Relaxed surfaces of RbTi3Sc2N6 (P3m1)

Miller indices refer to the conventional cell with roughly a = 3.1 Å, c = 16.7 Å. A slab's termination, or an adsorbate's site, needn't be the most stable one. Unless it was free, the lattice is the bulk crystal's, which may come from another functional.

A (0001) slab (12 N, 2 Rb, 4 Sc and 6 Ti atoms), relaxed in r2SCAN with the first 14 atoms held:
24
Lattice="3.0902 0 0 0 5.3524 0 0 0 32.5856" pbc="T T F"
N 0 0 12.483
N 1.545 2.676 12.483
Ti 0 1.784 13.682
Ti 1.545 4.46 13.682
N 1.545 0.892 14.86
N 0 3.568 14.86
Sc 0 0 16.213
Sc 1.545 2.676 16.213
N 0 1.784 17.504
N 1.545 4.46 17.504
Sc 1.545 0.892 18.829
Sc 0 3.568 18.829
N 0 0 20.115
N 1.545 2.676 20.115
Rb 0 0.04 8.057
N 1.545 4.476 10.229
N 0 1.774 10.26
Ti 1.545 0.912 11.139
Ti 0 3.559 11.071
Ti 0 1.771 21.44
Ti 1.545 4.476 21.494
N 1.545 0.905 22.324
N 0 3.556 22.35
Rb 1.545 2.647 24.457

A (01-13) slab (30 N, 5 Rb, 10 Sc and 15 Ti atoms), relaxed in r2SCAN with the first 21 atoms held:
60
Lattice="3.0902 0 0 -1.5451 18.5167 0 0 0 27.7405" pbc="T T F"
N 0 16.066 11.719
Ti 0 3.646 11.755
N 1.545 5.239 11.979
Ti 0 6.706 12.263
N 1.545 8.154 12.556
Sc 0 9.76 12.773
N 1.545 11.31 13.017
Sc 0 12.891 13.246
N 1.545 14.437 13.493
Ti 0 16.024 13.719
N 0 3.595 13.76
Rb 1.545 1.154 13.944
N 1.545 17.226 14.13
Ti 1.545 4.806 14.167
N 0 6.399 14.39
Ti 1.545 7.867 14.674
N 0 9.315 14.967
Sc 1.545 10.92 15.185
N 0 12.471 15.429
Sc 1.545 14.052 15.658
N 0 15.597 15.904
Sc 0 7.519 8.016
N 1.545 8.929 8.134
Sc 0 10.58 8.447
Rb 0 17.339 8.362
N 1.545 12.083 8.693
N 0 1.392 8.977
Ti 0 13.613 9.163
N 1.545 14.846 9.27
Ti 1.545 2.427 9.417
N 0 4.194 9.667
Ti 1.545 5.452 9.936
N 0 7.013 10.107
Sc 1.545 8.557 10.388
N 0 10.147 10.557
Sc 1.545 11.651 10.873
N 0 13.274 11.05
Ti 1.545 14.932 11.34
N 1.545 2.431 11.358
Rb 1.545 18.431 11.375
N 1.545 4.712 16.127
Ti 1.545 17.213 16.155
N 0 18.43 16.493
Rb 0 2.382 16.578
Ti 0 5.817 16.55
N 1.545 7.492 16.755
Ti 0 9.008 17.017
N 1.545 10.41 17.353
Sc 0 12.243 17.794
N 1.545 13.692 17.824
Sc 0 15.311 18.049
N 1.545 16.75 18.232
N 0 5.802 18.514
Ti 0 18.394 18.456
Ti 1.545 7.097 18.656
N 0 0.944 18.932
N 0 8.485 19.016
Ti 1.545 10.11 19.327
N 0 11.151 19.644
Rb 1.545 3.266 19.717

A (01-12) slab (30 N, 5 Rb, 10 Sc and 15 Ti atoms), relaxed in r2SCAN with the first 30 atoms held:
60
Lattice="3.0902 0 0 0 17.5231 0 0 0 30.8847" pbc="T T F"
N 0 8.753 12.482
N 1.545 16.704 12.742
Rb 0 1.628 12.893
Sc 1.545 10.314 12.918
N 1.545 4.071 13.047
N 0 11.816 13.373
Ti 0 5.215 13.616
Sc 1.545 13.35 13.818
N 1.545 6.762 14.057
N 0 14.847 14.274
Ti 0 8.176 14.54
Ti 1.545 16.388 14.717
N 1.545 9.57 15.03
N 0 -0.001 15.29
Rb 1.545 2.446 15.442
Sc 0 11.131 15.466
N 0 4.889 15.595
N 1.545 12.633 15.921
Ti 1.545 6.033 16.165
Sc 0 14.167 16.366
N 0 7.58 16.605
N 1.545 15.664 16.823
Ti 1.545 8.994 17.089
Ti 0 17.205 17.265
N 0 10.388 17.578
N 1.545 0.816 17.838
Rb 0 3.263 17.99
Sc 1.545 11.948 18.014
N 1.545 5.706 18.143
N 0 13.45 18.469
N 1.545 2.902 7.956
Ti 0 3.76 8.557
N 1.545 5.363 9.191
Rb 1.545 0.826 9.537
Ti 0 6.542 9.734
N 1.545 7.999 10.02
Sc 0 9.49 10.406
N 0 3.226 10.509
N 1.545 11.015 10.802
Ti 1.545 4.318 11.087
Sc 0 12.496 11.292
N 0 5.961 11.569
N 1.545 14.067 11.752
Ti 1.545 7.409 12.102
Ti 0 15.451 12.406
Ti 0 6.954 18.443
Sc 1.545 15.006 18.93
N 1.545 8.374 19.114
N 0 16.444 19.368
Ti 0 9.813 19.467
Ti 1.545 0.521 19.872
N 1.545 11.097 20.042
N 0 1.656 20.38
Sc 0 12.791 20.563
N 1.545 14.156 21.002
Rb 1.545 4.095 21.321
Sc 0 15.799 21.447
N 1.545 17.141 21.811
Ti 0 1.211 22.35
N 1.545 2.097 22.935

A (01-13) slab (30 N, 5 Rb, 10 Sc and 15 Ti atoms), relaxed in r2SCAN with the first 22 atoms held:
60
Lattice="3.0902 0 0 -1.5451 18.5167 0 0 0 27.6739" pbc="T T F"
Ti 0 16.024 11.818
N 0 3.595 11.859
Rb 1.545 1.154 12.043
N 1.545 17.226 12.229
Ti 1.545 4.806 12.266
N 0 6.399 12.489
Ti 1.545 7.867 12.773
N 0 9.315 13.066
Sc 1.545 10.92 13.284
N 0 12.471 13.528
Sc 1.545 14.052 13.757
N 0 15.597 14.003
Ti 1.545 17.185 14.229
N 1.545 4.755 14.27
Rb 0 2.315 14.455
N 0 18.387 14.641
Ti 0 5.967 14.677
N 1.545 7.56 14.901
Ti 0 9.027 15.185
N 1.545 10.475 15.478
Sc 0 12.081 15.695
N 1.545 13.631 15.939
Ti 1.545 5.658 8.309
N 0 6.942 8.268
Sc 1.545 8.621 8.49
N 0 10.11 8.628
Sc 1.545 11.687 8.925
Rb 1.545 18.431 8.944
N 0 13.235 9.199
N 1.545 2.409 9.516
Ti 1.545 14.724 9.652
N 0 15.962 9.789
Ti 0 3.452 9.876
N 1.545 5.323 10.144
Ti 0 6.773 10.477
N 1.545 8.202 10.637
Sc 0 9.742 10.866
N 1.545 11.305 11.071
Sc 0 12.791 11.362
N 1.545 14.411 11.56
Sc 0 15.243 16.187
N 1.545 16.749 16.431
N 0 5.87 16.627
Ti 0 18.372 16.664
N 0 1.054 17.013
Rb 1.545 3.55 17.086
Ti 1.545 6.966 17.106
N 0 8.691 17.279
Ti 1.545 10.304 17.766
N 0 11.659 17.837
Sc 1.545 13.347 18.122
N 0 14.781 18.357
Sc 1.545 16.456 18.578
N 0 17.875 18.769
Ti 0 1.027 18.982
N 1.545 6.911 19
Ti 0 8.305 19.183
N 1.545 2.083 19.445
N 1.545 9.545 19.453
Rb 0 4.508 20.164

A (01-11) slab (24 N, 4 Rb, 8 Sc and 12 Ti atoms), relaxed in r2SCAN with the first 21 atoms held:
48
Lattice="3.0902 0 0 -1.5451 16.8989 0 0 0 28.0732" pbc="T T F"
N 0 5.317 11.997
N 1.545 10.415 12.083
N 0 15.344 12.196
Rb 0 0.841 12.715
Ti 1.545 6.642 12.688
Sc 0 11.865 12.754
N 1.545 3.233 13.235
N 0 7.946 13.382
N 1.545 13.276 13.431
Ti 0 4.278 13.971
Sc 1.545 9.423 14.049
Ti 0 14.733 14.101
N 1.545 5.74 14.64
N 0 10.839 14.725
N 1.545 15.767 14.838
Ti 0 7.066 15.33
Rb 1.545 1.265 15.357
Sc 1.545 12.289 15.396
N 0 3.656 15.877
N 1.545 8.37 16.025
N 0 13.7 16.073
N 1.545 2.717 8.03
Ti 0 3.496 8.726
Sc 1.545 8.634 8.878
Rb 1.545 0.46 9.329
N 0 9.973 9.391
N 1.545 5.021 9.543
Ti 0 6.107 10.17
Sc 1.545 11.439 10.155
N 0 2.749 10.604
N 1.545 7.577 10.737
N 0 12.865 10.804
Ti 1.545 3.75 11.337
Sc 0 8.972 11.447
Ti 1.545 14.17 11.697
Ti 1.545 4.843 16.36
Ti 1.545 15.208 16.827
Sc 0 9.96 16.916
N 0 6.07 17.118
N 1.545 11.333 17.338
N 0 16.285 17.464
Ti 1.545 7.545 17.853
Sc 0 12.802 18.029
N 0 8.452 18.441
N 1.545 14.105 18.58
Rb 0 1.699 18.76
Ti 0 15.589 19.353
N 1.545 16.382 20.056
